Relaxed point defects in LaPd15Bi4 (P4/mmm)

Each is one defect in a periodic cell, named by the atoms that it adds and removes. Nearby atoms may have rearranged, and its site needn't be the most stable one. Unless it was free, the lattice is the bulk crystal's, which may come from another functional.

One interstitial H atom (Bi16HLa4Pd60), relaxed in r2SCAN with the lattice free:
81
Lattice="8.2999 0.0012 -0.0006 8.3011 8.3011 -0.0013 20.7511 20.7511 20.3708" pbc="T T T"
Pd 6.213 2.065 -0.001
La 4.113 4.111 0.023
La 8.304 4.126 0.002
Pd 10.367 6.212 -0.002
La 12.428 8.303 0.001
Pd 6.229 6.226 0.092
Pd 6.214 4.127 2.126
Pd 10.359 4.136 2.136
Pd 8.294 6.212 2.124
Pd 12.429 6.213 2.125
Pd 10.364 8.29 2.123
Pd 14.514 8.293 2.123
Pd 12.438 10.358 2.135
Pd 16.592 10.363 2.122
Bi 8.289 8.287 4.12
Bi 12.437 8.283 4.124
Bi 12.441 12.438 4.123
Bi 16.585 12.436 4.123
Pd 6.213 6.211 4.173
Pd 10.36 6.215 4.176
Pd 10.363 10.36 4.178
Pd 14.517 10.359 4.176
Pd 14.515 8.287 6.147
Pd 12.441 10.362 6.147
Pd 14.514 12.438 6.148
Pd 18.664 12.44 6.146
Pd 16.589 14.514 6.147
Pd 20.74 14.513 6.148
Pd 10.364 8.288 6.152
Pd 16.59 10.363 6.151
Pd 10.366 10.364 8.16
Pd 14.513 10.362 8.161
Bi 12.439 12.437 8.155
Bi 16.59 12.439 8.155
Pd 14.516 14.514 8.162
Pd 18.664 14.512 8.161
Bi 16.589 16.587 8.155
Bi 20.741 16.589 8.154
Pd 12.439 10.363 10.172
Pd 16.591 10.363 10.168
Pd 14.515 12.437 10.169
Pd 18.665 12.438 10.171
Pd 16.591 14.513 10.172
Pd 20.739 14.514 10.168
Pd 18.665 16.59 10.167
Pd 22.815 16.59 10.171
Bi 12.44 12.438 12.188
Bi 16.589 12.434 12.186
Pd 14.513 14.511 12.176
Pd 18.666 14.513 12.179
Bi 16.593 16.591 12.185
Bi 20.736 16.588 12.186
Pd 18.667 18.665 12.187
Pd 22.815 18.665 12.179
Pd 16.589 14.509 14.181
Pd 20.74 14.511 14.193
Pd 18.668 16.587 14.198
Pd 22.811 16.588 14.18
Pd 20.747 18.668 14.2
Pd 24.889 18.667 14.197
Pd 22.813 20.739 14.192
Pd 26.97 20.746 14.2
Bi 16.57 16.568 16.195
Bi 20.758 16.586 16.213
Pd 18.67 18.668 16.152
Pd 22.821 18.665 16.175
Bi 20.742 20.74 16.231
Bi 24.888 20.757 16.212
Pd 22.812 22.81 16.17
Pd 26.967 22.82 16.174
Pd 20.77 18.662 18.237
Pd 24.854 18.67 18.208
Pd 22.819 20.737 18.232
Pd 26.964 20.769 18.236
Pd 24.884 22.818 18.237
Pd 29.039 22.818 18.232
Pd 26.972 24.853 18.207
Pd 31.12 24.883 18.236
H 26.516 26.514 18.781
La 20.751 20.748 20.363
Pd 22.81 22.807 20.362
